Relaxed structures: MgCa2F6

A uniaxial stress strained MgCa2F6 along [0001]. Positive strain is tensile. Indices refer to the conventional cell of the ordered crystal (P-31m). The atoms and the rest of the lattice relaxed, so that the only stress is the imposed one.

MgCa2F6 (P-31m), relaxed in LDA (VASP):
{"group": "P-31m", "cell": {"a": 5.538, "c": 4.273}, "sites": [["Ca", "2d", "1/3", "2/3", 0.5], ["F", "6k", 0, 0.3083, 0.2432], ["Mg", "1a", 0, 0, 0]]}

MgCa2F6 (P-31m), -3% uniaxial strain along [0001], relaxed in r2SCAN (our DFT code):
{"group": "P-31m", "cell": {"a": 5.673, "c": 4.273}, "sites": [["Ca", "2d", "1/3", "2/3", 0.5], ["F", "6k", 0, 0.3078, 0.2429], ["Mg", "1a", 0, 0, 0]]}

MgCa2F6 (P-31m), -3% uniaxial strain along [0001], relaxed in PBEsol (our DFT code):
{"group": "P-31m", "cell": {"a": 5.666, "c": 4.276}, "sites": [["Ca", "2d", "1/3", "2/3", 0.5], ["F", "6k", 0, 0.3094, 0.244], ["Mg", "1a", 0, 0, 0]]}

MgCa2F6 (P-31m), -3% uniaxial strain along [0001], relaxed in LDA (VASP):
{"group": "P-31m", "cell": {"a": 5.588, "c": 4.145}, "sites": [["Ca", "2d", "1/3", "2/3", 0.5], ["F", "6k", 0, 0.3091, 0.2423], ["Mg", "1a", 0, 0, 0]]}

MgCa2F6 (P-31m), -1.5% uniaxial strain along [0001], relaxed in r2SCAN (our DFT code):
{"group": "P-31m", "cell": {"a": 5.648, "c": 4.339}, "sites": [["Ca", "2d", "1/3", "2/3", 0.5], ["F", "6k", 0, 0.3074, 0.2433], ["Mg", "1a", 0, 0, 0]]}

MgCa2F6 (P-31m), -1.5% uniaxial strain along [0001], relaxed in PBEsol (our DFT code):
{"group": "P-31m", "cell": {"a": 5.641, "c": 4.342}, "sites": [["Ca", "2d", "1/3", "2/3", 0.5], ["F", "6k", 0, 0.309, 0.2444], ["Mg", "1a", 0, 0, 0]]}

MgCa2F6 (P-31m), -1.5% uniaxial strain along [0001], relaxed in LDA (VASP):
{"group": "P-31m", "cell": {"a": 5.563, "c": 4.209}, "sites": [["Ca", "2d", "1/3", "2/3", 0.5], ["F", "6k", 0, 0.3087, 0.2427], ["Mg", "1a", 0, 0, 0]]}

MgCa2F6 (P-31m), +1.5% uniaxial strain along [0001], relaxed in r2SCAN (our DFT code):
{"group": "P-31m", "cell": {"a": 5.599, "c": 4.471}, "sites": [["Ca", "2d", "1/3", "2/3", 0.5], ["F", "6k", 0, 0.3068, 0.2441], ["Mg", "1a", 0, 0, 0]]}

MgCa2F6 (P-31m), +1.5% uniaxial strain along [0001], relaxed in PBEsol (our DFT code):
{"group": "P-31m", "cell": {"a": 5.593, "c": 4.474}, "sites": [["Ca", "2d", "1/3", "2/3", 0.5], ["F", "6k", 0, 0.3083, 0.2454], ["Mg", "1a", 0, 0, 0]]}

MgCa2F6 (P-31m), +1.5% uniaxial strain along [0001], relaxed in LDA (VASP):
{"group": "P-31m", "cell": {"a": 5.514, "c": 4.338}, "sites": [["Ca", "2d", "1/3", "2/3", 0.5], ["F", "6k", 0, 0.3079, 0.2436], ["Mg", "1a", 0, 0, 0]]}

MgCa2F6 (P-31m), +3% uniaxial strain along [0001], relaxed in r2SCAN (our DFT code):
{"group": "P-31m", "cell": {"a": 5.575, "c": 4.537}, "sites": [["Ca", "2d", "1/3", "2/3", 0.5], ["F", "6k", 0, 0.3065, 0.2446], ["Mg", "1a", 0, 0, 0]]}

MgCa2F6 (P-31m), +3% uniaxial strain along [0001], relaxed in PBEsol (our DFT code):
{"group": "P-31m", "cell": {"a": 5.569, "c": 4.54}, "sites": [["Ca", "2d", "1/3", "2/3", 0.5], ["F", "6k", 0, 0.3081, 0.2459], ["Mg", "1a", 0, 0, 0]]}

MgCa2F6 (P-31m), +3% uniaxial strain along [0001], relaxed in LDA (VASP):
{"group": "P-31m", "cell": {"a": 5.489, "c": 4.402}, "sites": [["Ca", "2d", "1/3", "2/3", 0.5], ["F", "6k", 0, 0.3076, 0.2441], ["Mg", "1a", 0, 0, 0]]}

MgCa2F6 (P-31m), +3% uniaxial strain along [0001], other dimensions held, relaxed in r2SCAN (our DFT code):
{"group": "P-31m", "cell": {"a": 5.623, "c": 4.537}, "sites": [["Ca", "2d", "1/3", "2/3", 0.5], ["F", "6k", 0, 0.3065, 0.2455], ["Mg", "1a", 0, 0, 0]]}

MgCa2F6 (P-31m), +3% uniaxial strain along [0001], other dimensions held, relaxed in PBEsol (our DFT code):
{"group": "P-31m", "cell": {"a": 5.617, "c": 4.54}, "sites": [["Ca", "2d", "1/3", "2/3", 0.5], ["F", "6k", 0, 0.3081, 0.2468], ["Mg", "1a", 0, 0, 0]]}

MgCa2F6 (P-31m), +3% uniaxial strain along [0001], other dimensions held, relaxed in LDA (VASP):
{"group": "P-31m", "cell": {"a": 5.538, "c": 4.402}, "sites": [["Ca", "2d", "1/3", "2/3", 0.5], ["F", "6k", 0, 0.3075, 0.2451], ["Mg", "1a", 0, 0, 0]]}
